Relaxed structures from a DFT study of Zn on Ga's site in GaN (P63mc)

They can include metastable forms and reference structures, such as a clean host or a free molecule. Learned potentials proposed many of the starting structures, and made any amorphous part.

A periodic cell (Ga77N78Zn, net moment 1 μB), relaxed in HSE06:
156
Lattice="11.1438 -2.7574 5.1846 -1.592 -8.2721 10.3692 6.3679 -5.5148 -10.3692" pbc="T T T"
N 7.96 -6.433 -8.416
Ga 6.367 -7.352 -7.779
N 6.369 -7.351 -5.826
N 9.554 -7.35 -5.826
N 12.74 -7.351 -5.825
N 4.775 -4.595 -5.823
Ga 6.368 -9.188 -5.194
Ga 4.777 -6.433 -5.185
Ga 7.96 -6.433 -5.187
Ga 11.147 -6.433 -5.187
N 6.369 -9.187 -3.236
N 9.559 -9.188 -3.236
N 12.739 -9.19 -3.238
N 15.92 -9.191 -3.232
N 4.773 -6.434 -3.23
N 7.954 -6.431 -3.239
N 11.147 -6.433 -3.238
N 3.179 -3.679 -3.231
N 6.365 -3.676 -3.231
Ga 4.78 -10.108 -2.597
Ga 7.971 -10.105 -2.633
Ga 11.152 -10.117 -2.591
Ga 14.327 -10.109 -2.592
Ga 12.734 -7.355 -2.594
Ga 15.919 -7.353 -2.592
Ga 6.369 -7.347 -2.595
Ga 9.55 -7.343 -2.59
Ga 4.773 -4.595 -2.594
Ga 7.958 -4.596 -2.59
N 7.862 -10.167 -0.681
N 11.184 -10.156 -0.668
N 9.535 -7.294 -0.668
N 6.371 -12.865 -0.639
N 4.783 -10.108 -0.639
N 14.335 -10.112 -0.638
N 3.184 -7.351 -0.638
N 12.731 -7.357 -0.639
N 6.365 -7.342 -0.639
N 4.773 -4.591 -0.639
N 7.952 -4.581 -0.638
N 11.148 -4.59 -0.637
N 3.185 -1.838 -0.638
Ga 7.978 -11.98 0.021
Ga 11.155 -11.951 -0.001
Ga 14.329 -11.951 -0.003
Ga 4.779 -11.947 0.004
Ga 3.18 -9.186 0.002
Ga 6.351 -9.157 0.023
Ga 12.731 -9.2 -0.004
Zn 9.637 -9.141 0.038
Ga 4.772 -6.426 0
Ga 7.965 -6.423 -0.001
Ga 11.135 -6.434 -0.004
Ga 14.323 -6.437 -0.001
Ga 3.181 -3.677 -0.002
Ga 6.365 -3.672 0
Ga 9.552 -3.678 -0.002
Ga 1.594 -0.925 0.001
N 9.552 -14.706 1.954
N 7.961 -11.952 1.961
N 11.147 -11.954 1.956
N 4.777 -11.948 1.955
N 14.331 -11.95 1.955
N 3.184 -9.192 1.954
N 6.365 -9.188 1.962
N 9.54 -9.198 2.02
N 12.73 -9.196 1.953
N 1.593 -6.433 1.956
N 4.775 -6.433 1.954
N 7.957 -6.43 1.955
N 11.138 -6.436 1.953
N 3.183 -3.676 1.953
N 6.367 -3.675 1.954
N 9.553 -3.676 1.954
Ga 6.367 -12.869 2.596
Ga 9.558 -12.869 2.597
Ga 12.738 -12.87 2.591
Ga 4.774 -10.11 2.597
Ga 7.961 -10.11 2.606
Ga 11.134 -10.115 2.596
Ga 14.324 -10.11 2.59
Ga 3.184 -7.353 2.591
Ga 9.543 -7.359 2.597
Ga 12.729 -7.357 2.588
Ga 6.37 -7.347 2.597
Ga 1.593 -4.595 2.591
Ga 4.776 -4.594 2.59
Ga 7.96 -4.594 2.591
Ga 11.142 -4.599 2.589
Ga 3.185 -1.838 2.591
Ga 6.37 -1.838 2.591
N 14.334 -15.622 4.547
N 6.367 -12.867 4.547
N 9.554 -12.867 4.549
N 12.741 -12.869 4.547
N 1.592 -10.112 4.547
N 4.775 -10.11 4.549
N 3.186 -7.355 4.544
N 6.37 -7.353 4.548
N 12.734 -7.353 4.545
N 1.595 -4.594 4.547
N 4.779 -4.596 4.544
N 7.962 -4.593 4.545
N 11.146 -4.593 4.545
N 7.952 -10.115 4.561
N 11.148 -10.114 4.556
N 9.551 -7.347 4.557
Ga 12.738 -14.707 5.185
Ga 7.959 -11.951 5.191
Ga 4.775 -11.949 5.186
Ga 11.145 -11.95 5.188
Ga 3.183 -9.193 5.185
Ga 6.366 -9.191 5.19
Ga 9.55 -9.192 5.18
Ga 12.734 -9.191 5.185
Ga 1.595 -6.435 5.176
Ga 4.777 -6.435 5.182
Ga 7.96 -6.432 5.188
Ga 11.143 -6.434 5.185
Ga 3.19 -3.673 5.179
Ga 6.37 -3.675 5.181
Ga 9.553 -3.676 5.184
N 12.736 -14.707 7.139
N 7.959 -11.952 7.143
N 11.145 -11.95 7.142
N 3.182 -9.193 7.139
N 6.367 -9.193 7.143
N 9.551 -9.192 7.139
N 1.596 -6.436 7.133
N 4.776 -6.441 7.131
N 7.959 -6.433 7.142
N 11.144 -6.433 7.14
Ga 9.552 -12.871 7.779
Ga 12.735 -12.869 7.778
Ga 1.591 -10.113 7.776
Ga 4.776 -10.111 7.778
Ga 7.961 -10.112 7.777
Ga 11.143 -10.111 7.775
Ga 0.003 -7.352 7.772
Ga 3.189 -7.355 7.775
Ga 6.368 -7.354 7.78
Ga 9.551 -7.354 7.774
N 4.776 -10.109 9.732
N 7.965 -10.112 9.732
N 11.147 -10.109 9.731
N 3.19 -7.359 9.731
N 6.377 -7.367 9.733
N 9.555 -7.353 9.731
Ga 11.146 -11.948 10.369
Ga 3.188 -9.196 10.37
Ga 6.373 -9.197 10.369
Ga 9.554 -9.192 10.367
N 11.144 -11.948 12.325
N 6.371 -9.194 12.324
N 9.555 -9.19 12.324
Ga 7.963 -10.111 12.96

A periodic cell (Ga77N78Zn, charge -1), relaxed in HSE06:
156
Lattice="11.1438 -2.7574 5.1846 -1.592 -8.2721 10.3692 6.3679 -5.5148 -10.3692" pbc="T T T"
N 7.959 -6.436 -8.416
Ga 6.368 -7.353 -7.778
N 6.373 -7.352 -5.827
N 9.554 -7.353 -5.827
N 12.736 -7.352 -5.827
N 4.778 -4.594 -5.823
Ga 6.369 -9.191 -5.187
Ga 9.553 -9.19 -5.177
Ga 4.782 -6.435 -5.184
Ga 7.962 -6.435 -5.186
Ga 11.144 -6.433 -5.186
N 6.364 -9.189 -3.24
N 9.552 -9.191 -3.233
N 12.74 -9.189 -3.24
N 15.92 -9.192 -3.232
N 4.777 -6.433 -3.23
N 7.957 -6.433 -3.239
N 11.149 -6.433 -3.24
N 3.184 -3.677 -3.23
N 6.367 -3.676 -3.231
Ga 4.778 -10.108 -2.591
Ga 7.959 -10.111 -2.577
Ga 11.146 -10.111 -2.576
Ga 14.324 -10.108 -2.589
Ga 6.372 -7.355 -2.592
Ga 9.553 -7.351 -2.576
Ga 12.733 -7.355 -2.591
Ga 15.92 -7.353 -2.593
Ga 4.776 -4.596 -2.593
Ga 7.959 -4.6 -2.588
N 7.896 -10.146 -0.663
N 11.209 -10.147 -0.663
N 9.553 -7.279 -0.663
N 6.36 -12.882 -0.638
N 4.759 -10.11 -0.638
N 14.346 -10.109 -0.637
N 3.184 -7.352 -0.638
N 6.367 -7.352 -0.639
N 12.74 -7.352 -0.639
N 4.774 -4.596 -0.638
N 7.95 -4.582 -0.637
N 11.155 -4.584 -0.636
N 3.184 -1.84 -0.638
Ga 4.778 -11.948 -0.005
Ga 7.956 -11.934 -0.008
Ga 11.148 -11.935 -0.007
Ga 14.327 -11.948 -0.004
Ga 6.377 -9.202 -0.008
Zn 9.552 -9.192 0.006
Ga 12.727 -9.202 -0.006
Ga 4.781 -6.438 -0.003
Ga 7.974 -6.438 -0.007
Ga 11.132 -6.439 -0.006
Ga 14.324 -6.437 -0.001
Ga 3.182 -3.678 -0.003
Ga 6.365 -3.674 -0.001
Ga 9.553 -3.682 -0.004
Ga 1.589 -0.922 -0.002
N 9.551 -14.706 1.953
N 7.957 -11.951 1.954
N 11.145 -11.951 1.955
N 4.775 -11.95 1.953
N 14.327 -11.95 1.952
N 3.181 -9.192 1.954
N 6.364 -9.193 1.955
N 9.551 -9.192 2.036
N 12.738 -9.193 1.956
N 1.594 -6.433 1.955
N 4.776 -6.434 1.953
N 7.959 -6.431 1.955
N 11.144 -6.432 1.956
N 3.184 -3.677 1.952
N 6.366 -3.675 1.954
N 9.552 -3.677 1.953
Ga 6.371 -12.866 2.589
Ga 9.551 -12.862 2.587
Ga 12.733 -12.866 2.589
Ga 4.778 -10.109 2.589
Ga 7.971 -10.104 2.591
Ga 11.132 -10.104 2.59
Ga 14.325 -10.11 2.589
Ga 3.185 -7.353 2.59
Ga 6.373 -7.356 2.586
Ga 9.551 -7.367 2.591
Ga 12.731 -7.357 2.587
Ga 1.593 -4.595 2.592
Ga 4.776 -4.596 2.591
Ga 7.96 -4.599 2.588
Ga 11.144 -4.6 2.589
Ga 3.185 -1.838 2.591
Ga 6.368 -1.837 2.589
N 14.326 -15.627 4.546
N 6.367 -12.869 4.544
N 9.55 -12.867 4.545
N 12.731 -12.87 4.546
N 1.595 -10.11 4.548
N 4.775 -10.11 4.546
N 3.186 -7.354 4.542
N 6.369 -7.353 4.545
N 12.735 -7.353 4.546
N 1.595 -4.594 4.543
N 4.776 -4.595 4.543
N 7.959 -4.594 4.544
N 11.142 -4.599 4.546
N 7.951 -10.116 4.559
N 11.151 -10.115 4.559
N 9.55 -7.345 4.559
Ga 12.735 -14.707 5.183
Ga 7.958 -11.95 5.186
Ga 4.777 -11.948 5.184
Ga 11.142 -11.949 5.185
Ga 14.323 -11.949 5.183
Ga 3.185 -9.191 5.184
Ga 6.367 -9.192 5.186
Ga 9.55 -9.193 5.171
Ga 12.736 -9.193 5.184
Ga 1.595 -6.432 5.183
Ga 4.777 -6.434 5.183
Ga 7.959 -6.433 5.186
Ga 11.141 -6.436 5.184
Ga 6.367 -3.676 5.183
Ga 9.551 -3.678 5.182
N 12.737 -14.706 7.138
N 7.959 -11.953 7.142
N 11.144 -11.951 7.141
N 3.183 -9.192 7.138
N 6.366 -9.192 7.141
N 9.551 -9.192 7.135
N 1.593 -6.438 7.129
N 4.775 -6.439 7.129
N 7.957 -6.433 7.141
N 11.144 -6.434 7.14
Ga 9.552 -12.873 7.781
Ga 12.735 -12.869 7.778
Ga 1.591 -10.11 7.776
Ga 4.775 -10.11 7.778
Ga 7.96 -10.112 7.774
Ga 11.143 -10.11 7.773
Ga 0.004 -7.351 7.779
Ga 6.364 -7.352 7.781
Ga 9.549 -7.354 7.773
Ga 3.184 -7.349 7.777
N 4.773 -10.108 9.732
N 7.963 -10.113 9.73
N 11.147 -10.106 9.728
N 3.183 -7.354 9.73
N 6.376 -7.367 9.733
N 9.554 -7.354 9.728
Ga 11.146 -11.945 10.369
Ga 3.182 -9.184 10.367
Ga 6.371 -9.195 10.367
Ga 9.553 -9.191 10.367
N 11.144 -11.948 12.324
N 6.369 -9.194 12.323
N 9.553 -9.192 12.322
Ga 7.961 -10.111 12.96
